Relaxed structures from a DFT study of these cases:
- tricarbonyl(trimethylenemethane)ruthenium adsorbed on a full inhibitor layer of butanoic acid (bound by nPrCOOH + OH* → C4H7O2* + H2O; 3.4 per nm²) on amorphous SiO2 with 4.1 OH per nm²
- the reaction O-H* + Ru(tmm)(CO)3 → O-Ru(CO)3(tmm·H)* (Ru(tmm)(CO)3 = tricarbonyl(trimethylenemethane)ruthenium) at a full inhibitor layer of butanoic acid (bound by nPrCOOH + OH* → C4H7O2* + H2O; 3.4 per nm²) on amorphous SiO2 with 4.1 OH per nm²
- the reaction Ru(tmm)(CO)3 → Ru(tmm)(CO)2* + CO (Ru(tmm)(CO)3 = tricarbonyl(trimethylenemethane)ruthenium) at a full inhibitor layer of butanoic acid (bound by nPrCOOH + OH* → C4H7O2* + H2O; 3.4 per nm²) on amorphous SiO2 with 4.1 OH per nm²
- the reaction [C4H7O2]* + Ru(tmm)(CO)3 → [C4H7O2]Ru(tmm)(CO)2* + CO (Ru(tmm)(CO)3 = tricarbonyl(trimethylenemethane)ruthenium) at a full inhibitor layer of butanoic acid (bound by nPrCOOH + OH* → C4H7O2* + H2O; 3.4 per nm²) on amorphous SiO2 with 4.1 OH per nm²
- tricarbonyl(trimethylenemethane)ruthenium adsorbed on a full inhibitor layer of butanoic acid (bound by nPrCOOH + OH* → C4H7O2* + H2O; 3.4 per nm²), less one molecule per cell, on amorphous SiO2 with 4.1 OH per nm²
- the reaction O-H* + Ru(tmm)(CO)3 → O-Ru(CO)3(tmm·H)* (Ru(tmm)(CO)3 = tricarbonyl(trimethylenemethane)ruthenium) at a full inhibitor layer of butanoic acid (bound by nPrCOOH + OH* → C4H7O2* + H2O; 3.4 per nm²), less one molecule per cell, on amorphous SiO2 with 4.1 OH per nm²
- the reaction Ru(tmm)(CO)3 → Ru(tmm)(CO)2* + CO (Ru(tmm)(CO)3 = tricarbonyl(trimethylenemethane)ruthenium) at a full inhibitor layer of butanoic acid (bound by nPrCOOH + OH* → C4H7O2* + H2O; 3.4 per nm²), less one molecule per cell, on amorphous SiO2 with 4.1 OH per nm²
- the reaction [C4H7O2]* + Ru(tmm)(CO)3 → [C4H7O2]Ru(tmm)(CO)2* + CO (Ru(tmm)(CO)3 = tricarbonyl(trimethylenemethane)ruthenium) at a full inhibitor layer of butanoic acid (bound by nPrCOOH + OH* → C4H7O2* + H2O; 3.4 per nm²), less one molecule per cell, on amorphous SiO2 with 4.1 OH per nm²

They can include metastable forms and reference structures, such as a clean host or a free molecule. Learned potentials proposed many of the starting structures, and made any amorphous part.

A slab (C27H48O68RuSi29), relaxed in r2SCAN+rVV10 with the first 34 atoms held:
173
Lattice="12.0481 0 0 -0.1842 12.0409 0 0 0 32.5" pbc="T T F"
H 6.495 8.504 6
H 1.397 2.37 6.221
H 5.891 4.253 6.189
H 11.44 11.547 6.236
O 0.269 11.591 6.618
O 0.771 2.226 6.933
O 8.161 3.645 7.092
H 10.633 4.226 7.212
Si 6.606 3.958 7.436
Si 6.571 8.685 7.449
Si 0.771 0.764 7.654
O 7.192 10.182 7.744
H 2.94 4.14 7.884
Si 9.444 3.98 8.027
O 5.941 2.668 8.148
O 7.549 7.546 8.092
O 5.076 8.57 8.086
O 2.237 0.405 8.21
O 6.488 5.182 8.481
O 9.145 0.083 8.704
O 11.695 0.874 8.784
O 9.067 5.368 8.81
O 3.884 10.753 8.875
O 9.703 2.679 8.951
Si 7.654 6.183 8.968
Si 7.948 10.878 9.001
Si 3.326 0.06 9.347
Si 10.2 1.178 9.301
Si 4.285 9.267 9.312
O 8.806 9.659 9.647
O 2.968 8.441 9.835
O 6.863 11.426 10.101
O 5.329 9.28 10.562
O 2.308 11.819 10.685
Si 3.017 4.304 9.329
O 2.985 5.896 9.494
O 4.472 1.174 9.669
Si 5.368 2.526 9.672
O 4.393 3.767 9.98
O 1.825 3.581 10.151
O 7.338 6.433 10.542
Si 2.815 7.036 10.594
O 6.524 2.681 10.826
O 10.327 1.066 10.897
Si 9.201 9.459 11.209
O 1.368 6.812 11.3
O 10.707 9.957 11.404
O 11.743 3.241 11.485
O 4.094 7.06 11.606
O 9.086 3.18 11.736
Si 1.3 3.301 11.658
Si 7.123 11.478 11.714
O 8.998 7.96 11.76
Si 10.479 2.34 11.891
Si 4.951 8.421 11.925
O 7.925 0.881 11.993
Si 7.648 2.46 11.981
Si 7.646 7.084 11.993
Si 2.003 0.303 12.126
O 8.227 10.386 12.096
O 1.996 1.937 12.228
O 0.301 11.852 12.18
O 6.392 8.003 12.49
O 1.613 4.578 12.638
H 4.293 5.007 12.628
Si 11.512 10.578 12.648
Si 1.042 6.102 12.731
O 5.916 11.276 12.787
O 3.983 9.251 12.914
H 4.866 3.41 13.132
O 0.426 9.368 13.107
O 7.855 6.03 13.187
O 11.531 6.124 13.236
O 2.715 11.58 13.234
O 10.804 1.785 13.364
C 4.85 4.467 13.393
H 5.864 4.854 13.395
O 7.293 2.783 13.536
O 1.79 7.098 13.791
O 10.532 11.153 13.81
Si 3.309 10.272 13.979
Si 1.051 8.471 14.291
Si 10.377 0.604 14.36
Si 5.909 11.368 14.429
O 8.795 0.727 14.593
C 4.153 4.689 14.691
Si 7.572 1.774 14.777
Si 7.904 6.09 14.833
Si 11.095 6.479 14.784
O 6.233 0.869 14.889
H 3.662 2.62 14.896
H 4.788 6.724 14.851
O 2.224 9.434 14.889
O 4.495 10.793 14.95
O 7.166 10.462 15.002
O 1.105 0.549 15.099
O 9.523 6.412 15.085
O 11.809 7.936 15.16
C 3.556 3.608 15.33
O 7.064 7.492 15.291
C 4.222 5.953 15.359
O 9.703 3.394 15.531
O 7.148 4.887 15.515
O 11.923 5.366 15.675
H 9 9.011 15.835
H 9.765 10.549 15.83
O 11.064 0.793 15.858
H 3.342 6.307 15.885
C 0.362 0.768 16.027
H 2.726 3.735 16.017
C 7.731 10.657 16.237
O 7.841 2.417 16.271
H 4.829 8.13 16.258
C 9.043 9.951 16.388
C 8.988 3.102 16.462
C 6.869 7.703 16.607
Ru 5.291 4.512 16.69
H 5.753 9.504 16.716
H 2.822 1.314 16.862
C 5.606 8.451 16.947
C 0.002 5.2 17.007
H 2.183 10.871 16.96
O 7.188 11.34 17.068
C 5.533 2.702 17.347
C 0.775 1.069 17.432
O 0.672 4.288 17.425
O 7.671 7.305 17.428
H 0.484 2.112 17.599
H 10.305 6.286 17.554
H 11.784 7.193 17.626
C 2.262 0.871 17.688
H 10.565 9.307 17.69
O 5.399 1.669 17.808
C 9.564 9.737 17.807
C 2.469 11.448 17.841
C 9.298 3.399 17.896
C 3.89 4.701 17.88
C 11.354 6.214 17.872
H 10.385 3.324 17.984
H 3.548 11.343 17.968
H 0.161 0.47 18.11
H 9.057 4.458 18.055
C 6.333 5.177 18.149
H 10.034 11.834 18.124
H 8.967 8.971 18.301
C 5.133 8.343 18.395
H 4.114 8.742 18.42
H 2.535 1.426 18.59
H 8.694 1.479 18.649
O 3.12 4.907 18.7
H 5.053 7.294 18.688
H 1.979 11.002 18.711
C 9.647 10.981 18.685
C 8.611 2.528 18.939
H 7.544 2.749 18.966
H 6.079 10.152 19.119
H 8.666 11.261 19.064
O 6.843 5.331 19.159
C 11.459 5.939 19.363
C 5.99 9.101 19.401
H 6.995 8.681 19.456
H 10.306 10.805 19.538
H 11.142 4.913 19.563
H 0.459 5.993 19.666
H 9.559 6.853 19.874
H 10.933 7.947 20.007
C 10.611 6.915 20.167
H 10.276 2.503 20.329
C 9.211 2.747 20.321
H 5.548 9.051 20.398
H 9.105 3.789 20.635
H 8.719 2.121 21.067
H 10.676 6.707 21.236

A slab (C27H48O68RuSi29), relaxed in r2SCAN+rVV10 with the first 34 atoms held:
173
Lattice="12.0481 0 0 -0.1842 12.0409 0 0 0 32.5" pbc="T T F"
H 6.495 8.504 6
H 1.397 2.37 6.221
H 5.891 4.253 6.189
H 11.44 11.547 6.236
O 0.269 11.591 6.618
O 0.771 2.226 6.933
O 8.161 3.645 7.092
H 10.633 4.226 7.212
Si 6.606 3.958 7.436
Si 6.571 8.685 7.449
Si 0.771 0.764 7.654
O 7.192 10.182 7.744
H 2.94 4.14 7.884
Si 9.444 3.98 8.027
O 5.941 2.668 8.148
O 7.549 7.546 8.092
O 5.076 8.57 8.086
O 2.237 0.405 8.21
O 6.488 5.182 8.481
O 9.145 0.083 8.704
O 11.695 0.874 8.784
O 9.067 5.368 8.81
O 3.884 10.753 8.875
O 9.703 2.679 8.951
Si 7.654 6.183 8.968
Si 7.948 10.878 9.001
Si 3.326 0.06 9.347
Si 10.2 1.178 9.301
Si 4.285 9.267 9.312
O 8.806 9.659 9.647
O 2.968 8.441 9.835
O 6.863 11.426 10.101
O 5.329 9.28 10.562
O 2.308 11.819 10.685
Si 3.017 4.305 9.329
O 2.988 5.896 9.494
O 4.472 1.173 9.669
Si 5.368 2.526 9.672
O 4.393 3.766 9.98
O 1.824 3.584 10.151
O 7.336 6.433 10.541
Si 2.815 7.036 10.594
O 6.523 2.681 10.827
O 10.327 1.066 10.897
Si 9.199 9.459 11.209
O 1.368 6.812 11.299
O 10.705 9.957 11.404
O 11.743 3.241 11.484
O 4.092 7.061 11.608
O 9.086 3.181 11.734
Si 1.3 3.301 11.657
Si 7.122 11.478 11.713
O 8.997 7.96 11.761
Si 10.478 2.341 11.89
Si 4.951 8.422 11.925
O 7.926 0.881 11.994
Si 7.648 2.46 11.981
Si 7.644 7.084 11.993
Si 2.001 0.304 12.125
O 8.226 10.386 12.096
O 1.996 1.938 12.226
O 0.299 11.854 12.179
O 6.391 8.004 12.491
O 1.611 4.578 12.639
H 4.287 4.997 12.628
Si 11.512 10.579 12.646
Si 1.04 6.103 12.73
O 5.915 11.278 12.786
O 3.983 9.253 12.914
H 4.861 3.401 13.133
O 0.429 9.371 13.104
O 7.852 6.028 13.184
O 11.529 6.126 13.234
O 2.71 11.58 13.236
O 10.802 1.786 13.364
C 4.845 4.458 13.393
H 5.859 4.846 13.393
O 7.297 2.784 13.537
O 1.788 7.099 13.79
O 10.537 11.153 13.813
Si 3.308 10.273 13.979
Si 1.05 8.472 14.289
Si 10.379 0.605 14.36
Si 5.907 11.371 14.428
O 8.797 0.726 14.595
C 4.15 4.68 14.692
Si 7.575 1.774 14.777
Si 7.901 6.09 14.831
Si 11.092 6.482 14.781
H 4.782 6.717 14.844
O 6.234 0.87 14.888
H 3.66 2.611 14.899
O 2.224 9.433 14.889
O 4.493 10.796 14.949
O 7.163 10.462 15.001
O 1.114 0.606 15.097
O 9.52 6.415 15.082
O 11.806 7.94 15.156
C 3.555 3.6 15.333
O 7.059 7.49 15.287
C 4.218 5.947 15.356
O 9.705 3.394 15.531
O 7.147 4.886 15.514
O 11.919 5.371 15.675
H 8.995 9.011 15.841
H 9.762 10.548 15.835
O 11.067 0.793 15.858
H 3.338 6.302 15.883
C 0.365 0.794 16.027
H 2.727 3.728 16.023
C 7.726 10.658 16.236
O 7.843 2.418 16.272
H 4.821 8.124 16.252
C 9.038 9.951 16.391
C 8.989 3.105 16.462
C 6.862 7.703 16.603
Ru 5.292 4.511 16.688
H 5.743 9.501 16.706
H 2.819 1.341 16.879
C 5.597 8.449 16.941
C 0.003 5.211 17.007
H 2.185 10.897 16.962
O 7.181 11.34 17.067
C 5.536 2.701 17.348
C 0.77 1.087 17.436
O 0.676 4.303 17.427
O 7.665 7.308 17.425
H 0.475 2.128 17.609
H 10.304 6.296 17.552
H 11.782 7.204 17.622
C 2.256 0.893 17.7
H 10.55 9.303 17.702
O 5.401 1.669 17.811
C 9.552 9.74 17.814
C 2.466 11.47 17.847
C 9.296 3.411 17.895
C 3.892 4.696 17.88
C 11.352 6.226 17.869
H 10.383 3.339 17.986
H 9.052 4.47 18.046
H 3.544 11.365 17.979
H 0.154 0.481 18.107
C 6.331 5.181 18.148
H 10.032 11.836 18.12
H 8.946 8.981 18.309
C 5.122 8.346 18.388
H 4.107 8.756 18.41
H 2.523 1.444 18.605
H 8.704 1.494 18.664
O 3.125 4.894 18.704
H 5.028 7.297 18.68
H 1.972 11.019 18.713
C 9.639 10.989 18.685
C 8.61 2.545 18.943
H 7.541 2.757 18.96
H 6.094 10.142 19.11
H 8.659 11.275 19.061
O 6.836 5.34 19.16
C 11.459 5.954 19.361
C 5.984 9.094 19.397
H 6.98 8.657 19.462
H 10.296 10.814 19.541
H 11.138 4.931 19.564
H 0.46 6.004 19.662
H 9.564 6.877 19.873
H 10.943 7.966 20
C 10.616 6.936 20.164
H 10.265 2.548 20.345
C 9.198 2.783 20.326
H 5.532 9.057 20.39
H 9.081 3.827 20.629
H 8.706 2.161 21.075
H 10.683 6.731 21.233

A slab (C20H42O65Si29), relaxed in r2SCAN+rVV10 with the first 34 atoms held:
156
Lattice="12.0481 0 0 -0.1842 12.0409 0 0 0 30" pbc="T T F"
H 6.495 8.504 6
H 1.397 2.37 6.221
H 5.891 4.253 6.189
H 11.44 11.547 6.236
O 0.269 11.591 6.618
O 0.771 2.226 6.933
O 8.161 3.645 7.092
H 10.633 4.226 7.212
Si 6.606 3.958 7.436
Si 6.571 8.685 7.449
Si 0.771 0.764 7.654
O 7.192 10.182 7.744
H 2.94 4.14 7.884
Si 9.444 3.98 8.027
O 5.941 2.668 8.148
O 7.549 7.546 8.092
O 5.076 8.57 8.086
O 2.237 0.405 8.21
O 6.488 5.182 8.481
O 9.145 0.083 8.704
O 11.695 0.874 8.784
O 9.067 5.368 8.81
O 3.884 10.753 8.875
O 9.703 2.679 8.951
Si 7.654 6.183 8.968
Si 7.948 10.878 9.001
Si 3.326 0.06 9.346
Si 10.2 1.178 9.301
Si 4.285 9.267 9.312
O 8.806 9.659 9.647
O 2.968 8.441 9.835
O 6.863 11.426 10.101
O 5.329 9.28 10.562
O 2.308 11.819 10.685
Si 3.017 4.294 9.33
O 3.027 5.891 9.459
O 4.471 1.162 9.656
Si 5.359 2.511 9.657
O 4.384 3.742 9.991
O 1.807 3.597 10.157
O 7.302 6.457 10.513
Si 2.863 7.021 10.568
O 6.546 2.609 10.762
O 10.344 1.108 10.904
Si 9.173 9.476 11.226
O 1.416 6.786 11.269
O 10.642 10.028 11.531
O 11.738 3.286 11.56
O 4.135 7.034 11.585
Si 1.308 3.31 11.674
O 9.01 7.957 11.735
Si 7.093 11.496 11.714
O 9.036 3.184 11.756
Si 10.451 2.381 11.911
Si 4.99 8.39 11.926
Si 7.603 2.444 11.971
Si 7.681 7.054 11.956
Si 1.983 0.28 12.131
O 7.954 0.868 12.068
O 8.123 10.335 12.095
O 1.959 1.918 12.224
O 0.285 11.829 12.301
O 6.419 7.921 12.526
O 1.717 4.576 12.644
Si 1.186 6.117 12.728
O 5.842 11.363 12.742
Si 11.387 10.65 12.824
O 4.033 9.241 12.909
O 8.041 5.87 12.982
O 2.736 11.573 13.218
O 11.709 6.112 13.307
O 10.713 1.851 13.408
O 7.031 2.828 13.438
O 0.207 9.399 13.379
O 1.907 7.193 13.724
O 10.299 11.296 13.874
Si 3.348 10.273 13.962
Si 1.121 8.492 14.358
Si 5.869 11.41 14.386
Si 10.211 0.753 14.464
Si 8.525 5.644 14.5
O 9.113 4.155 14.667
Si 7.311 1.997 14.811
Si 11.286 6.487 14.836
O 7.151 10.473 14.829
O 6.152 0.872 14.922
O 8.694 1.132 14.871
O 9.699 6.714 14.896
O 2.285 9.465 14.893
O 4.508 10.78 14.955
O 0.909 0.037 15.197
H 2.496 2.231 15.186
O 7.184 6.025 15.384
O 0.041 7.804 15.377
H 9.583 3.951 15.506
H 4.722 6.711 15.452
H 9.35 9.491 15.455
O 11.721 5.215 15.773
O 11.035 0.966 15.885
H 8.164 8.31 15.885
C 0.303 0.681 16.021
O 7.062 3.006 16.06
H 4.655 5.1 16.144
C 7.497 10.248 16.123
C 2.812 2.485 16.2
H 3.895 2.618 16.19
C 8.605 9.252 16.219
H 2.473 6.249 16.443
C 4.636 6.164 16.394
H 2.363 3.449 16.463
C 7.162 6.049 16.739
H 2.867 0.451 16.912
O 10.483 3.857 17.019
C 11.254 4.784 16.974
O 6.921 10.773 17.044
C 3.322 6.511 17.078
C 2.409 1.403 17.195
H 10.985 10.311 17.205
C 0.897 1.225 17.286
C 5.834 6.476 17.286
H 3.256 7.58 17.301
C 6.829 2.782 17.396
O 8.147 5.791 17.391
H 7.522 0.815 17.542
H 0.383 2.157 17.533
H 5.906 7.56 17.459
H 9.769 8.17 17.636
C 9.225 9.118 17.599
H 8.768 2.033 17.747
O 5.958 3.398 17.943
H 11.712 6.586 17.949
C 10.161 10.274 17.925
H 9.636 11.232 17.886
C 7.739 1.775 18.025
H 3.221 5.966 18.022
H 0.626 0.512 18.076
H 2.79 1.655 18.188
H 0.845 5.335 18.156
C 11.81 5.512 18.152
H 5.734 6.009 18.267
H 8.43 9.049 18.346
H 10.592 10.167 18.922
H 10.087 5.271 19.39
C 7.572 1.665 19.533
C 11.167 5.132 19.473
H 11.327 4.065 19.653
H 6.509 1.558 19.762
H 8.059 0.744 19.865
H 7.696 3.791 19.933
H 9.228 2.934 20.096
C 8.153 2.861 20.273
H 11.55 7.018 20.473
C 11.729 5.952 20.625
H 0.76 5.808 20.726
H 7.994 2.778 21.349
H 11.265 5.669 21.571

A slab (C20H42O65Si29), relaxed in r2SCAN+rVV10 with the first 34 atoms held:
156
Lattice="12.0481 0 0 -0.1842 12.0409 0 0 0 30" pbc="T T F"
H 6.495 8.504 6
H 1.397 2.37 6.221
H 5.891 4.253 6.189
H 11.44 11.547 6.236
O 0.269 11.591 6.618
O 0.771 2.226 6.933
O 8.161 3.645 7.092
H 10.633 4.226 7.212
Si 6.606 3.958 7.436
Si 6.571 8.685 7.449
Si 0.771 0.764 7.654
O 7.192 10.182 7.744
H 2.94 4.14 7.884
Si 9.444 3.98 8.027
O 5.941 2.668 8.148
O 7.549 7.546 8.092
O 5.076 8.57 8.086
O 2.237 0.405 8.21
O 6.488 5.182 8.481
O 9.145 0.083 8.704
O 11.695 0.874 8.784
O 9.067 5.368 8.81
O 3.884 10.753 8.875
O 9.703 2.679 8.951
Si 7.654 6.183 8.968
Si 7.948 10.878 9.001
Si 3.326 0.06 9.346
Si 10.2 1.178 9.301
Si 4.285 9.267 9.312
O 8.806 9.659 9.647
O 2.968 8.441 9.835
O 6.863 11.426 10.101
O 5.329 9.28 10.562
O 2.308 11.819 10.685
Si 3.011 4.297 9.33
O 3.01 5.892 9.467
O 4.47 1.164 9.657
Si 5.357 2.515 9.658
O 4.379 3.747 9.988
O 1.804 3.595 10.155
O 7.314 6.456 10.518
Si 2.856 7.024 10.576
O 6.537 2.626 10.77
O 10.335 1.104 10.904
Si 9.185 9.481 11.222
O 1.413 6.794 11.288
O 10.659 10.024 11.51
O 11.733 3.285 11.551
O 4.134 7.035 11.585
Si 1.303 3.311 11.672
O 9.016 7.965 11.739
Si 7.096 11.492 11.713
O 9.034 3.183 11.754
Si 10.449 2.379 11.907
Si 4.988 8.392 11.926
Si 7.596 2.455 11.978
Si 7.686 7.063 11.96
Si 1.988 0.284 12.131
O 7.928 0.876 12.072
O 8.15 10.353 12.095
O 1.959 1.921 12.223
O 0.29 11.833 12.293
O 6.42 7.928 12.523
O 1.705 4.574 12.646
Si 1.177 6.115 12.744
O 5.85 11.317 12.738
Si 11.404 10.642 12.805
O 4.022 9.237 12.907
O 8.051 5.896 13.003
O 2.743 11.58 13.217
O 11.702 6.107 13.335
O 0.233 9.392 13.343
O 10.726 1.842 13.398
O 7.048 2.847 13.454
O 1.903 7.183 13.745
O 10.318 11.274 13.864
Si 3.347 10.275 13.961
Si 10.226 0.733 14.443
Si 1.121 8.497 14.353
Si 5.875 11.395 14.38
Si 8.534 5.623 14.513
O 9.145 4.14 14.642
O 8.702 1.089 14.83
Si 7.328 1.969 14.802
O 6.145 0.871 14.869
Si 11.291 6.494 14.867
O 2.281 9.472 14.894
O 7.132 10.454 14.87
O 9.701 6.685 14.959
O 4.512 10.773 14.954
H 2.384 2.298 15.053
O 0.928 0.051 15.168
O 7.177 5.911 15.408
O 0.022 7.84 15.369
H 9.247 9.253 15.419
H 9.628 3.946 15.481
O 11.828 5.289 15.842
O 11.048 0.963 15.864
C 0.322 0.696 15.99
C 2.734 2.599 16.043
H 3.809 2.766 15.984
O 7.155 2.893 16.124
H 7.949 8.337 16.116
C 7.627 10.388 16.136
H 2.257 3.554 16.288
C 8.564 9.23 16.273
H 5.202 4.884 16.73
H 2.93 0.603 16.825
C 7.098 5.75 16.753
H 5.179 6.626 16.796
O 10.502 3.854 16.917
H 11.149 10.073 16.9
C 11.39 4.673 16.959
O 7.306 11.163 17.001
C 2.423 1.535 17.09
C 0.927 1.268 17.236
C 5.675 5.745 17.218
C 6.854 2.469 17.41
O 8.079 5.619 17.443
H 0.367 2.165 17.508
H 8.673 1.406 17.563
C 9.31 9.161 17.594
H 9.998 11.214 17.614
H 9.732 8.157 17.691
C 10.412 10.207 17.697
O 5.729 2.533 17.814
H 0.733 0.537 18.032
H 1.139 4.79 18.036
H 2.823 1.84 18.06
C 8.062 2.066 18.188
C 0.086 5.054 18.197
H 8.659 2.979 18.304
H 0.079 6.15 18.255
H 8.599 9.286 18.415
H 3.723 4.454 18.694
C 5.509 5.663 18.725
H 3.402 6.196 18.724
H 10.936 10.139 18.653
H 6.138 4.856 19.108
C 4.058 5.409 19.107
H 5.872 6.585 19.186
H 11.584 3.332 19.348
H 7.17 0.512 19.352
C 7.744 1.425 19.528
C 11.584 4.419 19.463
H 10.536 4.71 19.578
H 9.658 0.43 19.733
H 7.102 2.094 20.106
H 3.932 5.37 20.19
C 9.015 1.106 20.302
H 9.588 2.014 20.506
H 1.388 4.511 20.587
C 0.344 4.818 20.688
H 0.331 5.9 20.835
H 8.792 0.628 21.257
H -0.055 4.355 21.591

A slab (C27H48O68RuSi29), relaxed in r2SCAN+rVV10 with the first 34 atoms held:
173
Lattice="12.0481 0 0 -0.1842 12.0409 0 0 0 32.5" pbc="T T F"
H 6.495 8.504 6
H 1.397 2.37 6.221
H 5.891 4.253 6.189
H 11.44 11.547 6.236
O 0.269 11.591 6.618
O 0.771 2.226 6.933
O 8.161 3.645 7.092
H 10.633 4.226 7.212
Si 6.606 3.958 7.436
Si 6.571 8.685 7.449
Si 0.771 0.764 7.654
O 7.192 10.182 7.744
H 2.94 4.14 7.884
Si 9.444 3.98 8.027
O 5.941 2.668 8.148
O 7.549 7.546 8.092
O 5.076 8.57 8.086
O 2.237 0.405 8.21
O 6.488 5.182 8.481
O 9.145 0.083 8.704
O 11.695 0.874 8.784
O 9.067 5.368 8.81
O 3.884 10.753 8.875
O 9.703 2.679 8.951
Si 7.654 6.183 8.968
Si 7.948 10.878 9.001
Si 3.326 0.06 9.347
Si 10.2 1.178 9.301
Si 4.285 9.267 9.312
O 8.806 9.659 9.647
O 2.968 8.441 9.835
O 6.863 11.426 10.101
O 5.329 9.28 10.562
O 2.308 11.819 10.685
Si 2.999 4.304 9.331
O 2.976 5.898 9.481
O 4.468 1.169 9.662
Si 5.353 2.525 9.662
O 4.374 3.759 9.972
O 1.794 3.606 10.163
O 7.302 6.458 10.522
Si 2.837 7.032 10.59
O 6.524 2.649 10.79
O 10.324 1.089 10.904
Si 9.204 9.457 11.215
O 1.407 6.817 11.333
O 10.709 9.939 11.469
O 11.729 3.27 11.565
O 4.125 7.04 11.589
O 9.042 3.168 11.741
Si 1.297 3.324 11.68
Si 7.117 11.478 11.706
O 8.984 7.952 11.757
Si 10.45 2.357 11.918
Si 4.96 8.409 11.923
Si 7.598 2.464 11.985
Si 7.637 7.071 11.975
Si 1.987 0.31 12.118
O 7.891 0.879 12.08
O 8.217 10.383 12.085
O 1.973 1.941 12.224
O 0.28 11.875 12.235
O 6.392 7.972 12.529
O 1.678 4.585 12.664
Si 11.466 10.619 12.726
O 5.882 11.226 12.728
Si 1.164 6.129 12.787
O 3.959 9.253 12.874
O 7.878 5.908 13.063
O 0.434 9.449 13.204
O 2.731 11.615 13.226
C 4.589 4.383 13.314
O 10.735 1.795 13.402
O 11.694 6.12 13.383
O 7.13 2.854 13.496
O 1.905 7.184 13.797
O 10.363 11.198 13.789
Si 3.348 10.307 13.941
O 4.652 5.208 14.079
Si 1.141 8.535 14.328
Si 10.263 0.636 14.409
Si 5.913 11.35 14.362
O 9.319 4.225 14.466
Si 8.555 5.635 14.5
O 6.167 0.843 14.795
O 8.732 0.969 14.787
Si 7.388 1.896 14.788
O 9.61 6.847 14.814
H 2.087 2.362 14.889
Si 11.199 6.629 14.859
O 2.317 9.491 14.935
O 7.178 10.434 14.904
O 4.532 10.761 14.926
H 9.886 3.936 15.224
O 0.744 11.877 15.162
O -0.085 8.013 15.255
H 9.312 9.421 15.48
H 3.587 2.891 15.642
O 7.341 5.702 15.646
O 11.069 0.787 15.847
C 2.54 2.656 15.839
C 0.342 0.519 15.969
O 11.66 5.616 16.047
O 7.32 2.743 16.169
H 2.052 3.576 16.172
C 7.68 10.599 16.163
C 8.929 9.82 16.416
H 2.971 0.664 16.515
O 10.873 3.574 16.482
H 5.439 9.219 16.702
H 5.298 4.111 16.761
H 4.811 5.787 16.798
O 2.269 6.102 16.807
H 9.669 10.508 16.838
C 2.433 1.544 16.871
C 11.407 4.592 16.865
C 7.709 5.474 16.924
C 2.358 7.239 16.971
H 7.872 8.055 17.038
O 7.118 11.298 16.972
C 0.989 1.144 17.168
O 8.877 5.394 17.241
Ru 2.672 9.048 17.324
C 7.114 2.159 17.426
C 5.217 4.981 17.411
H 9.579 8.056 17.419
C 8.684 8.682 17.42
H 4.373 11.399 17.392
H 9.006 1.28 17.486
H 0.379 1.988 17.489
C 4.887 8.748 17.503
C 0.91 9.566 17.74
H 2.919 1.847 17.803
O 6.006 1.961 17.824
H 5.162 7.733 17.752
C 6.599 5.356 17.921
H 0.953 0.392 17.965
C 8.404 1.921 18.137
H 8.939 2.876 18.146
O -0.147 9.848 18.109
C 3.831 10.844 18.145
H 3.316 4.34 18.227
H 0.932 4.538 18.236
C 11.915 4.807 18.257
H 11.891 5.878 18.472
H 6.573 6.316 18.455
C 4.288 9.554 18.514
C 4.296 4.659 18.579
H 6.949 4.637 18.668
C 8.374 9.143 18.835
H 7.45 9.721 18.878
H 3.283 11.427 18.875
H 11.171 2.948 19.041
H 4.715 3.85 19.181
H 4.152 5.527 19.229
H 9.182 9.769 19.221
C 11.184 4.004 19.322
H 10.143 4.332 19.348
C 3.351 8.819 19.335
H 7.605 0.447 19.461
C 8.249 1.326 19.527
H 8.269 8.283 19.5
H 3.591 7.798 19.61
H 9.232 0.973 19.855
H 2.771 9.368 20.068
H 6.692 2.641 20.265
C 7.694 2.314 20.545
H 8.332 3.2 20.621
H 0.818 3.833 20.682
C 11.828 4.175 20.69
H 11.828 5.223 20.997
H 7.631 1.865 21.537
H 11.294 3.604 21.45
